Relaxed structures from a DFT study of Zn on Rh's site at the 1/2⟨110⟩ edge dislocation in Rh (Fm-3m)

They can include metastable forms and reference structures, such as a clean host or a free molecule. Learned potentials proposed many of the starting structures, and made any amorphous part.

The defect in the dipole's cell (Rh743Zn), relaxed in PBEsol with the first 502 atoms held:
744
Lattice="41.6992 0 0 0.0692 26.1953 2.3156 0 0 9.2623" pbc="T T T"
Rh 36.153 1.019 0.745
Rh 38.925 1.153 0.724
Rh 0.006 1.285 0.7
Rh 11.214 1.309 0.691
Rh 2.791 1.379 0.671
Rh 5.601 1.407 0.656
Rh 8.422 1.389 0.664
Rh 22.491 7.32 0.716
Rh 25.157 7.276 0.715
Rh 27.825 7.275 0.715
Rh 30.493 7.317 0.715
Rh 19.832 7.403 0.717
Rh 33.156 7.396 0.716
Rh 17.188 7.516 0.725
Rh 35.806 7.503 0.72
Rh 38.43 7.634 0.739
Rh 33.389 0.894 0.767
Rh 14.578 7.658 0.751
Rh 12.017 7.824 0.811
Rh 41.007 7.792 0.788
Rh 1.848 7.905 0.868
Rh 4.384 7.889 0.949
Rh 9.481 7.899 0.9
Rh 6.939 7.875 0.963
Rh 7.033 3.547 1.344
Rh 12.718 3.399 1.441
Rh 1.308 3.503 1.411
Rh 9.903 3.521 1.391
Rh 4.162 3.551 1.354
Rh 29.216 2.93 1.529
Rh 31.953 3.004 1.519
Rh 34.696 3.109 1.502
Rh 37.447 3.234 1.481
Rh 15.493 3.253 1.474
Rh 40.213 3.371 1.452
Rh 21.224 9.548 1.485
Rh 23.859 9.484 1.477
Rh 26.498 9.463 1.474
Rh 29.138 9.481 1.477
Rh 31.776 9.541 1.483
Rh 18.597 9.649 1.496
Rh 34.407 9.638 1.492
Rh 15.987 9.783 1.515
Rh 37.022 9.764 1.509
Rh 13.395 9.936 1.548
Rh 39.62 9.91 1.537
Rh 34.248 16.243 1.51
Rh 36.844 16.389 1.54
Rh 0.509 10.043 1.577
Rh 3.093 10.103 1.615
Rh 5.663 10.103 1.632
Rh 8.229 10.099 1.623
Rh 10.809 10.058 1.59
Rh 39.457 16.518 1.558
Rh 0.388 16.619 1.567
Rh 10.941 16.633 1.568
Rh 3.026 16.684 1.574
Rh 5.665 16.708 1.577
Rh 8.304 16.691 1.575
Rh 5.607 5.671 1.94
Rh 2.731 5.662 2.002
Rh 8.459 5.662 1.965
Rh 11.401 5.601 2.108
Rh 16.992 5.339 2.244
Rh 35.967 5.327 2.25
Rh 14.24 5.472 2.208
Rh 38.702 5.452 2.223
Rh 41.498 5.583 2.156
Rh 30.432 11.698 2.241
Rh 7.062 25.436 2.25
Rh 22.426 5.138 2.272
Rh 25.132 5.09 2.277
Rh 27.836 5.09 2.277
Rh 30.541 5.136 2.273
Rh 19.714 5.225 2.262
Rh 33.25 5.219 2.264
Rh 33.052 11.78 2.257
Rh 35.662 11.901 2.276
Rh 38.263 12.043 2.299
Rh 14.754 12.065 2.305
Rh 12.157 12.201 2.336
Rh 40.862 12.181 2.328
Rh 32.866 18.359 2.256
Rh 35.438 18.519 2.309
Rh 38.056 18.652 2.33
Rh 1.667 18.846 2.336
Rh 40.704 18.763 2.335
Rh 4.334 18.893 2.336
Rh 7.002 18.897 2.336
Rh 9.669 18.858 2.336
Rh 34.92 25 2.33
Rh 37.693 25.135 2.309
Rh 12.598 25.284 2.283
Rh 40.458 25.262 2.287
Rh 1.52 25.368 2.266
Rh 4.286 25.429 2.251
Rh 9.834 25.385 2.261
Rh 1.765 12.274 2.36
Rh 4.365 12.309 2.383
Rh 6.959 12.308 2.386
Rh 9.555 12.281 2.368
Rh 32.139 24.871 2.355
Rh 37.538 1.086 3.05
Rh 12.607 1.247 3.021
Rh 40.314 1.221 3.028
Rh 1.398 1.339 3
Rh 4.191 1.401 2.976
Rh 7.014 1.404 2.972
Rh 9.82 1.358 2.991
Rh 23.824 7.293 3.031
Rh 26.491 7.27 3.03
Rh 29.16 7.291 3.031
Rh 21.16 7.357 3.032
Rh 31.826 7.352 3.031
Rh 34.484 7.447 3.033
Rh 18.507 7.456 3.035
Rh 15.878 7.583 3.05
Rh 37.122 7.566 3.042
Rh 31.704 13.924 3.019
Rh 34.305 14.039 3.05
Rh 32.009 0.839 3.093
Rh 34.77 0.955 3.071
Rh 13.291 7.742 3.093
Rh 39.725 7.71 3.074
Rh 0.58 7.864 3.14
Rh 36.904 14.182 3.078
Rh 39.507 14.319 3.099
Rh 0.423 14.427 3.116
Rh 10.9 14.44 3.12
Rh 3.044 14.491 3.131
Rh 5.663 14.512 3.139
Rh 8.281 14.496 3.134
Rh 36.52 20.767 3.131
Rh 39.245 20.887 3.111
Rh 0.26 20.987 3.099
Rh 11.084 21.003 3.098
Rh 2.967 21.057 3.092
Rh 5.671 21.086 3.089
Rh 8.376 21.067 3.091
Rh 3.115 7.908 3.229
Rh 10.748 7.88 3.169
Rh 33.753 20.635 3.176
Rh 5.66 7.875 3.282
Rh 8.213 7.888 3.255
Rh 2.727 3.541 3.696
Rh 5.598 3.55 3.658
Rh 8.47 3.543 3.677
Rh 11.318 3.47 3.736
Rh 30.584 2.962 3.841
Rh 33.324 3.054 3.827
Rh 36.07 3.17 3.808
Rh 14.108 3.325 3.774
Rh 38.828 3.302 3.783
Rh 41.604 3.441 3.75
Rh 22.541 9.511 3.796
Rh 25.179 9.468 3.791
Rh 27.818 9.467 3.79
Rh 30.457 9.506 3.795
Rh 19.909 9.594 3.805
Rh 33.093 9.586 3.803
Rh 17.29 9.713 3.82
Rh 35.717 9.698 3.815
Rh 38.323 9.835 3.837
Rh 14.689 9.859 3.846
Rh 32.954 16.171 3.806
Rh 35.545 16.317 3.842
Rh 1.567 23.199 3.843
Rh 9.782 23.215 3.841
Rh 4.304 23.256 3.836
Rh 7.043 23.263 3.835
Rh 12.102 10.006 3.884
Rh 40.914 9.983 3.872
Rh 1.802 10.084 3.913
Rh 4.38 10.106 3.942
Rh 6.945 10.101 3.946
Rh 9.517 10.087 3.924
Rh 38.149 16.457 3.866
Rh 40.77 16.573 3.879
Rh 1.706 16.656 3.886
Rh 4.346 16.701 3.892
Rh 6.985 16.704 3.892
Rh 9.623 16.667 3.887
Rh 35.018 22.852 3.903
Rh 37.778 22.985 3.877
Rh 40.526 23.104 3.858
Rh 9.921 5.642 4.338
Rh 4.181 5.672 4.271
Rh 7.027 5.668 4.258
Rh 1.252 5.631 4.398
Rh 15.623 5.404 4.545
Rh 12.839 5.542 4.488
Rh 40.089 5.519 4.515
Rh 23.779 5.109 4.591
Rh 26.484 5.084 4.593
Rh 29.188 5.107 4.591
Rh 21.071 5.178 4.583
Rh 31.895 5.173 4.585
Rh 18.355 5.279 4.57
Rh 34.607 5.27 4.573
Rh 37.33 5.388 4.554
Rh 29.122 11.675 4.55
Rh 31.743 11.733 4.564
Rh 34.359 11.836 4.581
Rh 36.964 11.971 4.602
Rh 13.456 12.138 4.636
Rh 39.562 12.115 4.629
Rh 34.145 18.441 4.602
Rh 36.742 18.589 4.638
Rh 39.378 18.711 4.65
Rh 36.308 25.068 4.635
Rh 39.076 25.2 4.614
Rh 0.14 25.319 4.592
Rh 11.216 25.34 4.587
Rh 2.901 25.405 4.573
Rh 5.673 25.44 4.565
Rh 8.449 25.417 4.569
Rh 0.464 12.235 4.659
Rh 10.856 12.248 4.668
Rh 3.066 12.298 4.689
Rh 5.662 12.311 4.703
Rh 8.256 12.3 4.695
Rh 0.334 18.808 4.651
Rh 11.001 18.823 4.651
Rh 3 18.874 4.652
Rh 5.669 18.9 4.652
Rh 8.336 18.883 4.652
Rh 33.53 24.933 4.658
Rh 0.006 1.285 5.331
Rh 11.214 1.309 5.322
Rh 2.791 1.379 5.302
Rh 5.601 1.407 5.287
Rh 8.422 1.389 5.295
Rh 22.491 7.32 5.347
Rh 25.157 7.276 5.346
Rh 27.825 7.275 5.346
Rh 30.493 7.317 5.347
Rh 19.832 7.403 5.348
Rh 33.156 7.396 5.347
Rh 33.389 0.894 5.398
Rh 36.153 1.019 5.376
Rh 38.925 1.153 5.355
Rh 17.188 7.516 5.356
Rh 35.806 7.503 5.351
Rh 38.43 7.634 5.37
Rh 14.578 7.658 5.382
Rh 12.017 7.824 5.443
Rh 41.007 7.792 5.419
Rh 33.005 13.975 5.351
Rh 35.604 14.11 5.38
Rh 38.204 14.253 5.405
Rh 12.208 14.394 5.427
Rh 40.813 14.378 5.423
Rh 1.733 14.465 5.44
Rh 9.59 14.474 5.443
Rh 37.885 20.829 5.435
Rh 40.603 20.94 5.42
Rh 1.614 21.026 5.41
Rh 9.729 21.04 5.409
Rh 4.32 21.077 5.406
Rh 7.023 21.083 5.405
Rh 1.848 7.905 5.5
Rh 9.481 7.899 5.531
Rh 4.354 14.506 5.452
Rh 6.972 14.509 5.454
Rh 35.145 20.702 5.464
Rh 4.384 7.889 5.58
Rh 6.939 7.875 5.594
Rh 1.308 3.503 6.042
Rh 7.033 3.547 5.975
Rh 9.903 3.521 6.022
Rh 4.162 3.551 5.985
Rh 34.696 3.109 6.133
Rh 37.447 3.234 6.112
Rh 15.493 3.252 6.105
Rh 12.718 3.399 6.072
Rh 40.213 3.371 6.083
Rh 21.224 9.548 6.116
Rh 23.859 9.484 6.108
Rh 26.498 9.463 6.105
Rh 29.138 9.481 6.108
Rh 31.776 9.541 6.114
Rh 18.597 9.649 6.127
Rh 34.407 9.638 6.123
Rh 15.987 9.783 6.147
Rh 37.022 9.764 6.14
Rh 34.248 16.243 6.141
Rh 5.673 23.266 6.15
Rh 29.216 2.93 6.161
Rh 31.953 3.004 6.15
Rh 13.395 9.936 6.179
Rh 39.62 9.91 6.169
Rh 0.509 10.043 6.208
Rh 3.093 10.103 6.246
Rh 10.809 10.058 6.221
Rh 36.844 16.389 6.171
Rh 39.457 16.518 6.189
Rh 0.388 16.619 6.198
Rh 10.941 16.633 6.199
Rh 3.026 16.684 6.205
Rh 5.665 16.708 6.208
Rh 8.304 16.691 6.206
Rh 33.633 22.782 6.235
Rh 36.4 22.92 6.205
Rh 39.153 23.047 6.183
Rh 0.198 23.155 6.166
Rh 2.935 23.233 6.154
Rh 8.413 23.245 6.153
Rh 11.152 23.174 6.163
Rh 5.663 10.103 6.263
Rh 8.229 10.099 6.254
Rh 2.731 5.662 6.633
Rh 5.607 5.671 6.571
Rh 8.459 5.662 6.597
Rh 11.401 5.601 6.739
Rh 14.24 5.472 6.839
Rh 41.498 5.583 6.787
Rh 22.426 5.138 6.903
Rh 25.132 5.09 6.908
Rh 27.836 5.09 6.908
Rh 30.541 5.136 6.904
Rh 19.714 5.225 6.893
Rh 33.25 5.219 6.895
Rh 16.992 5.339 6.875
Rh 35.967 5.327 6.881
Rh 38.702 5.452 6.854
Rh 30.432 11.698 6.872
Rh 33.052 11.78 6.888
Rh 35.662 11.901 6.907
Rh 38.263 12.043 6.93
Rh 14.754 12.065 6.936
Rh 32.866 18.359 6.887
Rh 35.438 18.519 6.94
Rh 37.693 25.135 6.94
Rh 12.598 25.284 6.914
Rh 40.458 25.262 6.919
Rh 1.52 25.368 6.897
Rh 4.286 25.429 6.883
Rh 7.062 25.436 6.881
Rh 9.834 25.385 6.892
Rh 12.157 12.201 6.967
Rh 40.862 12.181 6.959
Rh 1.765 12.274 6.991
Rh 4.365 12.309 7.014
Rh 6.959 12.308 7.017
Rh 9.555 12.281 6.999
Rh 38.056 18.652 6.961
Rh 1.667 18.846 6.967
Rh 40.704 18.763 6.967
Rh 4.334 18.893 6.967
Rh 7.002 18.897 6.967
Rh 9.669 18.858 6.967
Rh 32.139 24.871 6.986
Rh 34.92 25 6.961
Rh 1.398 1.339 7.631
Rh 4.191 1.401 7.607
Rh 7.014 1.404 7.603
Rh 9.82 1.358 7.622
Rh 31.704 13.924 7.65
Rh 32.009 0.839 7.724
Rh 34.77 0.955 7.702
Rh 37.538 1.086 7.681
Rh 12.607 1.247 7.652
Rh 40.314 1.221 7.659
Rh 23.824 7.293 7.662
Rh 26.491 7.27 7.661
Rh 29.16 7.291 7.662
Rh 21.16 7.357 7.663
Rh 31.826 7.352 7.662
Rh 34.484 7.447 7.663
Rh 18.507 7.456 7.666
Rh 15.878 7.583 7.681
Rh 37.122 7.566 7.673
Rh 13.291 7.742 7.723
Rh 39.725 7.71 7.705
Rh 34.305 14.039 7.682
Rh 36.904 14.182 7.709
Rh 39.507 14.319 7.73
Rh 0.423 14.427 7.747
Rh 39.245 20.887 7.742
Rh 0.26 20.987 7.73
Rh 11.084 21.003 7.729
Rh 2.967 21.057 7.723
Rh 5.671 21.086 7.721
Rh 8.376 21.067 7.722
Rh 0.58 7.864 7.771
Rh 10.748 7.88 7.8
Rh 10.9 14.44 7.751
Rh 3.044 14.491 7.762
Rh 5.663 14.512 7.77
Rh 8.281 14.496 7.765
Rh 33.753 20.635 7.808
Rh 36.52 20.767 7.763
Rh 3.115 7.909 7.86
Rh 5.66 7.875 7.913
Rh 8.213 7.888 7.885
Rh 2.727 3.541 8.327
Rh 5.598 3.55 8.288
Rh 8.47 3.543 8.308
Rh 36.07 3.17 8.439
Rh 14.108 3.325 8.405
Rh 38.828 3.302 8.414
Rh 41.604 3.441 8.381
Rh 11.318 3.469 8.366
Rh 22.541 9.511 8.427
Rh 25.179 9.468 8.421
Rh 27.818 9.467 8.421
Rh 30.457 9.506 8.426
Rh 19.909 9.594 8.436
Rh 33.093 9.586 8.434
Rh 35.717 9.698 8.446
Rh 32.954 16.171 8.437
Rh 30.584 2.962 8.472
Rh 33.324 3.054 8.457
Rh 17.29 9.713 8.451
Rh 38.323 9.835 8.468
Rh 14.689 9.859 8.477
Rh 12.102 10.006 8.515
Rh 40.914 9.983 8.503
Rh 1.802 10.084 8.544
Rh 35.545 16.317 8.473
Rh 38.149 16.457 8.497
Rh 40.77 16.573 8.51
Rh 1.706 16.656 8.517
Rh 4.346 16.701 8.523
Rh 6.985 16.704 8.523
Rh 9.623 16.667 8.518
Rh 35.018 22.852 8.534
Rh 37.778 22.985 8.508
Rh 40.526 23.104 8.489
Rh 1.567 23.199 8.474
Rh 9.782 23.215 8.472
Rh 4.304 23.256 8.467
Rh 7.043 23.263 8.466
Rh 4.38 10.106 8.573
Rh 6.945 10.101 8.577
Rh 9.517 10.087 8.555
Rh 4.181 5.672 8.902
Rh 7.027 5.668 8.889
Rh 1.251 5.631 9.029
Rh 9.921 5.642 8.969
Rh 12.839 5.542 9.119
Rh 40.089 5.519 9.145
Rh 23.779 5.109 9.221
Rh 26.484 5.084 9.224
Rh 29.188 5.107 9.222
Rh 21.071 5.178 9.214
Rh 31.895 5.173 9.216
Rh 18.355 5.279 9.201
Rh 34.607 5.27 9.204
Rh 15.623 5.404 9.176
Rh 37.33 5.388 9.185
Rh 29.122 11.675 9.181
Rh 31.743 11.733 9.195
Rh 34.359 11.836 9.212
Rh 36.964 11.971 9.233
Rh 34.145 18.441 9.233
Rh 39.076 25.2 9.245
Rh 0.14 25.319 9.223
Rh 11.216 25.34 9.218
Rh 2.901 25.405 9.204
Rh 5.673 25.44 9.196
Rh 8.449 25.417 9.2
Rh 13.456 12.138 9.266
Rh 39.562 12.115 9.259
Rh 0.464 12.235 9.29
Rh 10.856 12.248 9.299
Rh 3.066 12.298 9.32
Rh 5.662 12.311 9.334
Rh 8.256 12.3 9.326
Rh 36.742 18.589 9.269
Rh 39.378 18.711 9.28
Rh 0.334 18.808 9.282
Rh 11.001 18.823 9.282
Rh 3 18.874 9.282
Rh 5.669 18.9 9.283
Rh 8.336 18.883 9.282
Rh 33.53 24.933 9.288
Rh 36.308 25.068 9.266
Rh 33.005 13.975 9.982
Rh 35.604 14.11 10.011
Rh 38.204 14.253 10.035
Rh 1.614 21.026 10.041
Rh 9.729 21.04 10.04
Rh 4.32 21.078 10.036
Rh 7.023 21.083 10.036
Rh 12.208 14.394 10.057
Rh 40.813 14.378 10.054
Rh 1.733 14.465 10.071
Rh 4.354 14.506 10.083
Rh 6.972 14.509 10.085
Rh 9.59 14.474 10.074
Rh 35.145 20.702 10.095
Rh 37.885 20.829 10.066
Rh 40.603 20.94 10.051
Rh 36.4 22.92 10.836
Rh 39.153 23.047 10.813
Rh 0.198 23.155 10.796
Rh 2.935 23.233 10.785
Rh 8.413 23.245 10.784
Rh 11.152 23.174 10.794
Rh 5.673 23.266 10.781
Rh 33.633 22.782 10.866
Rh 16.78 1.033 0.739
Rh 14.001 1.177 0.717
Rh 25.085 0.737 0.798
Rh 27.865 0.739 0.8
Rh 22.316 0.788 0.785
Rh 30.631 0.794 0.788
Rh 19.552 0.9 0.761
Rh 23.941 16.073 1.431
Rh 29.078 16.064 1.434
Rh 23.739 2.929 1.529
Rh 26.478 2.903 1.532
Rh 21 3.005 1.517
Rh 18.253 3.118 1.498
Rh 21.36 16.122 1.466
Rh 31.661 16.115 1.47
Rh 18.775 16.255 1.507
Rh 16.18 16.405 1.537
Rh 13.568 16.535 1.556
Rh 25.235 18.298 2.087
Rh 27.792 18.284 2.099
Rh 22.576 11.704 2.241
Rh 25.194 11.665 2.229
Rh 27.812 11.662 2.229
Rh 22.689 18.296 2.161
Rh 30.329 18.259 2.174
Rh 19.959 11.79 2.257
Rh 17.351 11.916 2.278
Rh 20.158 18.37 2.254
Rh 17.589 18.534 2.302
Rh 14.973 18.668 2.326
Rh 12.329 18.78 2.333
Rh 18.147 25.01 2.325
Rh 15.367 25.154 2.303
Rh 23.722 24.777 2.382
Rh 26.55 24.766 2.396
Rh 29.359 24.788 2.384
Rh 20.936 24.869 2.352
Rh 15.391 1.106 3.045
Rh 21.313 13.935 3.017
Rh 23.912 13.875 2.989
Rh 26.506 13.86 2.979
Rh 29.102 13.868 2.991
Rh 18.713 14.049 3.049
Rh 26.47 0.725 3.115
Rh 20.936 0.839 3.089
Rh 23.697 0.755 3.109
Rh 29.249 0.761 3.112
Rh 18.173 0.958 3.064
Rh 16.116 14.2 3.078
Rh 13.514 14.338 3.101
Rh 16.508 20.784 3.127
Rh 13.798 20.906 3.108
Rh 19.251 20.635 3.164
Zn 22.19 20.546 3.321
Rh 30.873 20.53 3.304
Rh 25.163 20.501 3.426
Rh 27.98 20.499 3.417
Rh 25.224 16.073 3.735
Rh 27.791 16.064 3.738
Rh 25.108 2.909 3.846
Rh 27.846 2.909 3.846
Rh 22.37 2.961 3.84
Rh 19.628 3.058 3.823
Rh 16.877 3.181 3.802
Rh 22.653 16.104 3.758
Rh 30.368 16.079 3.765
Rh 20.068 16.176 3.802
Rh 17.48 16.332 3.839
Rh 14.877 16.473 3.864
Rh 12.256 16.588 3.878
Rh 20.824 22.706 3.934
Rh 32.241 22.714 3.937
Rh 18.033 22.862 3.897
Rh 15.271 23.006 3.873
Rh 12.523 23.124 3.854
Rh 23.691 22.627 3.997
Rh 26.558 22.624 4.027
Rh 29.418 22.63 3.995
Rh 23.965 18.294 4.427
Rh 26.516 18.295 4.401
Rh 29.062 18.262 4.447
Rh 23.885 11.679 4.549
Rh 26.503 11.658 4.543
Rh 21.426 18.297 4.525
Rh 31.596 18.293 4.533
Rh 21.267 11.74 4.564
Rh 18.653 11.847 4.583
Rh 16.052 11.989 4.606
Rh 18.883 18.45 4.596
Rh 16.287 18.605 4.633
Rh 13.654 18.727 4.646
Rh 16.751 25.085 4.63
Rh 13.981 25.223 4.609
Rh 22.329 24.809 4.68
Rh 25.144 24.773 4.709
Rh 27.963 24.771 4.709
Rh 30.752 24.823 4.686
Rh 19.536 24.939 4.652
Rh 14 1.176 5.349
Rh 22.613 13.897 5.315
Rh 25.21 13.864 5.296
Rh 27.803 13.86 5.297
Rh 30.403 13.888 5.319
Rh 20.011 13.981 5.348
Rh 25.087 0.736 5.431
Rh 27.864 0.738 5.431
Rh 22.316 0.784 5.42
Rh 30.631 0.794 5.419
Rh 19.552 0.897 5.394
Rh 16.782 1.032 5.37
Rh 17.414 14.124 5.38
Rh 14.817 14.272 5.406
Rh 15.152 20.847 5.433
Rh 12.438 20.958 5.417
Rh 32.342 20.573 5.539
Rh 17.901 20.715 5.462
Rh 20.741 20.574 5.556
Rh 23.693 20.502 5.72
Rh 29.416 20.504 5.693
Rh 26.545 20.497 5.751
Rh 26.508 16.067 6.05
Rh 21 3.006 6.147
Rh 18.254 3.118 6.128
Rh 21.361 16.117 6.098
Rh 23.941 16.077 6.058
Rh 29.078 16.064 6.064
Rh 31.661 16.115 6.101
Rh 18.775 16.251 6.137
Rh 23.738 2.93 6.159
Rh 26.478 2.903 6.162
Rh 16.18 16.405 6.168
Rh 13.568 16.535 6.187
Rh 19.428 22.784 6.222
Rh 16.653 22.935 6.199
Rh 13.895 23.068 6.179
Rh 22.243 22.643 6.271
Rh 25.114 22.621 6.329
Rh 27.985 22.619 6.332
Rh 30.84 22.657 6.278
Rh 25.235 18.294 6.723
Rh 27.791 18.282 6.73
Rh 22.693 18.27 6.793
Rh 30.329 18.26 6.805
Rh 22.576 11.705 6.871
Rh 25.194 11.665 6.86
Rh 27.812 11.662 6.861
Rh 19.959 11.789 6.889
Rh 17.351 11.915 6.909
Rh 20.158 18.362 6.876
Rh 17.59 18.531 6.933
Rh 15.367 25.154 6.934
Rh 14.974 18.669 6.957
Rh 12.329 18.779 6.964
Rh 23.729 24.78 7.01
Rh 26.549 24.763 7.029
Rh 29.36 24.787 7.015
Rh 20.935 24.868 6.977
Rh 18.146 25.009 6.958
Rh 21.312 13.937 7.645
Rh 23.912 13.877 7.619
Rh 26.506 13.86 7.611
Rh 29.102 13.868 7.622
Rh 26.476 0.731 7.749
Rh 20.934 0.841 7.721
Rh 23.7 0.757 7.741
Rh 29.249 0.76 7.743
Rh 18.169 0.963 7.697
Rh 15.392 1.105 7.675
Rh 18.712 14.049 7.68
Rh 16.116 14.2 7.709
Rh 13.514 14.338 7.732
Rh 13.795 20.906 7.739
Rh 19.276 20.641 7.793
Rh 16.515 20.784 7.757
Rh 30.883 20.531 7.933
Rh 22.228 20.53 7.972
Rh 27.975 20.497 8.048
Rh 25.141 20.505 8.057
Rh 16.875 3.183 8.433
Rh 22.654 16.089 8.395
Rh 25.225 16.074 8.367
Rh 27.792 16.064 8.369
Rh 30.368 16.079 8.396
Rh 20.067 16.179 8.435
Rh 25.108 2.91 8.477
Rh 27.847 2.911 8.478
Rh 22.37 2.963 8.471
Rh 19.628 3.059 8.455
Rh 17.478 16.33 8.47
Rh 14.877 16.474 8.495
Rh 12.256 16.588 8.509
Rh 18.035 22.865 8.531
Rh 15.272 23.005 8.504
Rh 12.522 23.125 8.486
Rh 23.68 22.623 8.633
Rh 29.418 22.627 8.623
Rh 20.821 22.703 8.558
Rh 32.243 22.715 8.569
Rh 26.556 22.625 8.657
Rh 26.514 18.295 9.031
Rh 23.958 18.29 9.069
Rh 29.062 18.26 9.078
Rh 21.267 11.741 9.195
Rh 23.886 11.68 9.18
Rh 26.502 11.661 9.175
Rh 18.653 11.849 9.214
Rh 16.052 11.989 9.237
Rh 21.423 18.294 9.153
Rh 31.596 18.293 9.164
Rh 18.879 18.449 9.228
Rh 13.981 25.222 9.24
Rh 16.286 18.604 9.265
Rh 13.653 18.727 9.277
Rh 22.327 24.817 9.309
Rh 25.134 24.768 9.339
Rh 27.959 24.77 9.339
Rh 30.751 24.822 9.317
Rh 19.543 24.935 9.283
Rh 16.755 25.084 9.261
Rh 22.612 13.896 9.948
Rh 25.207 13.872 9.929
Rh 27.802 13.861 9.929
Rh 30.402 13.889 9.95
Rh 20.012 13.983 9.98
Rh 17.415 14.126 10.012
Rh 14.817 14.271 10.037
Rh 12.437 20.958 10.049
Rh 17.898 20.715 10.082
Rh 15.152 20.847 10.06
Rh 20.692 20.565 10.163
Rh 32.34 20.574 10.172
Rh 29.415 20.504 10.319
Rh 23.711 20.514 10.362
Rh 26.549 20.501 10.37
Rh 26.509 16.072 10.682
Rh 16.653 22.935 10.831
Rh 13.895 23.068 10.809
Rh 22.233 22.651 10.896
Rh 30.838 22.657 10.909
Rh 19.437 22.784 10.866
Rh 25.117 22.625 10.974
Rh 27.987 22.62 10.965
